Relaxed structures: amorphous In59Sn27Ga14 oxide

A learned potential made each cell by melting and quenching, and DFT then relaxed it at 0 K.

A cell of the glass, with its volume free (Ga5In23O62Sn10), relaxed in r2SCAN+rVV10:
100
Lattice="10.8699 0 0 0 10.8699 0 0 0 10.8699" pbc="T T T"
O 2.942 2.68 0.1
O 10.22 2.481 0.334
In 8.182 8.318 0.367
In 5.594 0.072 0.547
O 2.23 5.353 0.509
In 6.665 5.348 0.564
O 1.431 10.828 0.61
In 10.227 0.336 0.927
O 1.57 7.952 0.956
O 7.879 3.69 1.098
O 4.7 5.279 1.12
O 10.386 6.093 1.292
Sn 3.373 6.734 1.523
In 9.975 4.147 1.737
O 6.813 9.428 1.83
O 7.615 6.734 1.885
O 9.63 8.976 1.928
O 8.462 1.016 1.999
O 5.516 1.564 2.038
In 2.557 3.122 2.021
Ga 1.894 10.826 2.446
Sn 0.177 7.624 2.525
Sn 7.274 2.496 2.71
O 3.645 9.903 2.728
O 0.155 0.76 2.849
O 0.754 3.708 2.927
O 4.616 7.437 3.02
O 2.144 6.91 3.243
Sn 6.546 7.797 3.157
O 2.766 1.422 3.298
In 8.316 10.291 3.293
O 3.288 4.476 3.4
O 1.209 9.281 3.416
O 6.407 4.097 3.477
O 9.012 3.541 3.6
In 4.897 0.533 3.757
O 10.496 6.339 4.049
O 6.959 1.116 4.248
Sn 3.193 8.55 4.245
In 10.665 2.216 4.278
Ga 4.804 4.012 4.27
In 1.512 5.198 4.414
O 6.832 9.27 4.503
O 7.226 6.688 4.83
O 9.523 9.395 4.763
In 8.839 5.279 4.9
O 4.509 2.324 5.143
Ga 0.418 9.593 5.109
O 3.91 10.406 5.373
In 2.591 1.371 5.515
O 1.379 3.165 5.556
O 0.77 0.438 5.676
O 4.215 7.598 5.679
O 9.337 1.678 5.758
O 1.779 8.566 5.794
O 4.857 4.85 5.905
In 7.386 1.621 6.231
In 8.15 8.73 6.196
O 1.856 5.718 6.406
Sn 5.763 6.548 6.407
O 9.998 4.635 6.523
O 7.427 5.56 7.148
O 6.336 0.067 7.193
In 4.402 3.163 7.152
O 9.81 7.711 7.152
Ga 4.533 10.498 7.191
In 2.727 7.411 7.305
In 10.45 1.008 7.431
O 6.394 2.914 7.422
Sn 1.039 4.156 7.402
O 6.544 8.143 7.402
O 3.483 1.201 7.548
O 9.103 10.136 7.547
In 9.357 5.937 8.164
O 4.554 6.426 8.193
O 3.936 9.091 8.232
O 0.839 2.364 8.306
O 2.947 3.951 8.322
Ga 6.872 4.369 8.414
O 8.736 1.762 8.453
Sn 10.416 8.976 8.713
O 0.835 10.551 8.72
O 0.282 5.15 8.948
In 7.614 10.839 8.925
O 1.433 7.929 8.992
Sn 5.432 7.958 9.229
In 2.287 1.351 9.492
O 8.402 4.48 9.47
O 5.733 4.178 9.798
O 9.686 7.454 9.854
O 6.437 9.524 10.021
O 6.932 6.92 10.089
Sn 8.484 2.634 10.237
In 3.733 4.469 10.183
O 3.836 0.059 10.272
In 2.523 9.292 10.312
O 9.266 10.07 10.258
O 6.969 1.349 10.4
In 0.697 6.459 10.454
O 4.067 7.883 10.813

A cell of the glass, with its volume free (Ga5In23O64Sn11), relaxed in r2SCAN+rVV10:
103
Lattice="10.9771 0 0 0 10.9771 0 0 0 10.9771" pbc="T T T"
O 6.243 6.741 0.017
O 0.624 3.045 0.129
O 0.913 10.836 0.222
O 3.2 1.928 0.426
O 9.583 6.646 0.392
Sn 10.616 4.934 0.49
O 6.386 9.284 0.583
In 7.482 2.534 0.833
O 3.564 7.766 0.949
Sn 5.796 5.053 1.035
O 3.692 4.851 1.094
In 2.272 9.552 1.118
In 7.821 7.653 1.259
In 0.137 1.345 1.357
O 9.296 3.747 1.394
O 7.256 0.462 1.503
Sn 2.361 6.374 1.749
O 5.627 3.179 1.787
O 1.197 8.043 2.134
In 3.49 2.657 2.331
O 0.662 5.295 2.27
O 7.189 5.782 2.301
In 5.581 10.322 2.365
O 3.541 9.874 2.832
O 1.731 1.12 2.854
O 10.109 0.485 2.96
O 8.749 8.495 2.965
Ga 8.327 0.65 3.106
O 7.832 2.444 3.14
In 8.631 4.507 3.201
O 5.837 8.339 3.21
In 10.605 7.716 3.341
O 4.556 1.221 3.493
O 2.318 3.807 3.618
O 3.071 6.514 3.647
O 6.978 10.84 4.036
Ga 2.989 0.232 4.099
Ga 0.507 4.602 4.062
O 9.941 5.883 4.149
In 6.063 2.46 4.258
O 5.129 4.4 4.265
O 10.378 3.182 4.435
In 4.169 8.152 4.424
In 7.368 8.861 4.559
In 0.274 1.254 4.663
O 7.648 4.308 4.98
Sn 3.274 4.916 4.985
O 2.299 1.387 5.407
O 0.251 7.803 5.356
O 2.961 9.638 5.378
Sn 6.232 5.489 5.622
O 1.335 5.131 5.704
O 7.471 7.012 5.68
O 9.359 1.092 5.849
O 4.417 6.394 5.95
O 0.384 10.52 5.93
O 5.661 9.029 6.039
O 6.724 2.173 6.149
In 8.758 3.015 6.146
In 9.557 6.907 6.282
Ga 1.29 8.98 6.307
O 8.712 9.066 6.259
O 3.729 3.706 6.531
O 9.574 4.871 6.908
Sn 9.722 10.593 7.153
In 2.718 1.997 7.312
In 4.124 9.724 7.301
Sn 0.511 4.75 7.551
O 6.342 5.067 7.605
O 2.525 8.359 7.582
In 7.09 8.486 7.583
O 4.692 0.711 7.822
O 0.745 2.814 7.805
In 6.703 1.37 7.985
In 4.371 4.886 8.15
O 10.834 9.166 8.127
O 0.278 6.655 8.18
O 8.322 2.787 8.291
O 8.447 7.058 8.388
O 7.892 10.564 8.414
O 2.279 5.026 8.562
O 2.433 0.286 8.715
O 10.563 0.549 8.729
O 5.508 9.003 8.798
In 8.044 4.936 8.874
O 3.871 2.923 9.099
Sn 2.078 7.051 9.112
In 10.157 2.402 9.371
O 4.041 6.694 9.384
Ga 0.911 10.343 9.375
O 10.074 4.534 9.524
In 10.049 7.85 9.656
Sn 4.108 0.918 9.891
O 6.218 1.109 10.094
O 1.278 8.536 10.191
In 2.523 3.792 10.48
O 6.911 4.156 10.531
Sn 4.941 8.221 10.541
Sn 7.74 10.678 10.586
O 8.905 9.12 10.847
O 3.945 10.114 10.823
O 9.075 1.348 10.925
O 1.481 5.803 10.869

A cell of the glass, with its volume free (Ga5In23O62Sn10), relaxed in r2SCAN+rVV10:
100
Lattice="10.8586 0 0 0 10.8586 0 0 0 10.8586" pbc="T T T"
Sn 2.081 6.104 0.135
O 1.756 1.771 0.228
O 0.511 4.81 0.182
Sn 3.212 8.961 0.16
In 6.4 9.931 0.349
In 0.12 0.536 0.436
In 7.488 5.389 0.656
O 6.873 3.428 0.764
O 4.505 2.091 0.911
O 9.182 6.564 0.942
O 10.081 9.543 0.902
O 7.438 0.783 0.978
O 3.239 4.564 0.969
O 3.474 7.186 1.111
O 4.633 9.765 1.223
O 1.972 9.888 1.586
In 2.719 2.695 1.808
O 6.26 6.518 1.926
O 1.005 6.702 1.908
O 7.424 9.097 2.037
Sn 10.427 5.288 2.066
In 6.171 2.17 2.303
In 4.403 5.728 2.285
O 10.367 1.068 2.369
In 0.521 8.653 2.516
In 8.703 10.69 2.544
O 8.625 4.661 2.744
O 1.022 3.802 2.841
In 3.533 10.189 3.067
O 5.159 0.622 3.184
O 5.229 3.927 3.243
Sn 6.502 7.891 3.301
O 2.464 1.466 3.506
O 4.657 8.423 3.791
O 9.921 9.457 3.833
O 7.642 1.274 3.87
In 0.355 1.969 3.984
O 10.529 5.896 4.068
O 2.004 8.834 4.157
O 3.577 5.747 4.279
In 1.543 5.059 4.529
Ga 8.97 4.923 4.64
O 6.462 6.348 4.735
O 7.325 9.063 4.788
O 9.772 3.183 4.878
In 6.049 10.813 4.865
Sn 5.28 4.565 5.157
In 3.409 7.613 5.404
O 3.992 10.58 5.357
Sn 3.049 1.557 5.509
Ga 9.177 9.524 5.586
Ga 1.253 9.681 5.605
O 1.164 0.673 5.659
Sn 8.24 2.106 5.66
O 2.05 3.376 5.733
O 7.257 3.97 5.655
O 4.755 2.65 5.773
O 9.464 0.488 5.975
O 1.622 6.35 6.222
O 8.985 6.002 6.302
O 10.716 8.69 6.345
In 7.074 7.459 6.414
O 6.81 0.929 6.545
O 4.95 7.959 6.863
O 4.435 5.19 6.958
Ga 10.659 6.622 7.017
O 2.383 8.998 6.997
O 8.15 9.064 7.134
O 3.355 0.932 7.477
O 9.017 2.858 7.481
In 2.385 4.475 7.57
In 5.304 1.88 7.73
In 10.226 1.161 7.828
In 7.798 4.543 7.816
In 4.181 9.715 7.886
O 0.355 5.089 8.04
O 6.8 6.31 8.07
O 0.952 2.595 8.388
Ga 7.47 10.145 8.42
In 0.981 8.907 8.535
Sn 4.876 6.483 8.656
O 10.256 7.582 8.66
O 5.763 10.813 8.809
O 3.633 2.998 8.925
O 6.48 3.08 8.888
O 8.606 0.541 9.04
O 0.563 0.017 9.093
Sn 2.375 1.391 9.236
O 2.982 5.771 9.168
Sn 10.538 3.89 9.466
O 4.478 8.26 9.49
O 3.016 10.379 9.603
O 8.681 4.608 9.73
O 7.507 8.867 9.85
In 7.903 2.156 10.245
O 5.625 5.566 10.319
O 1.554 7.982 10.303
In 9.323 8.086 10.441
O 9.955 2.284 10.512
In 4.919 3.645 10.472
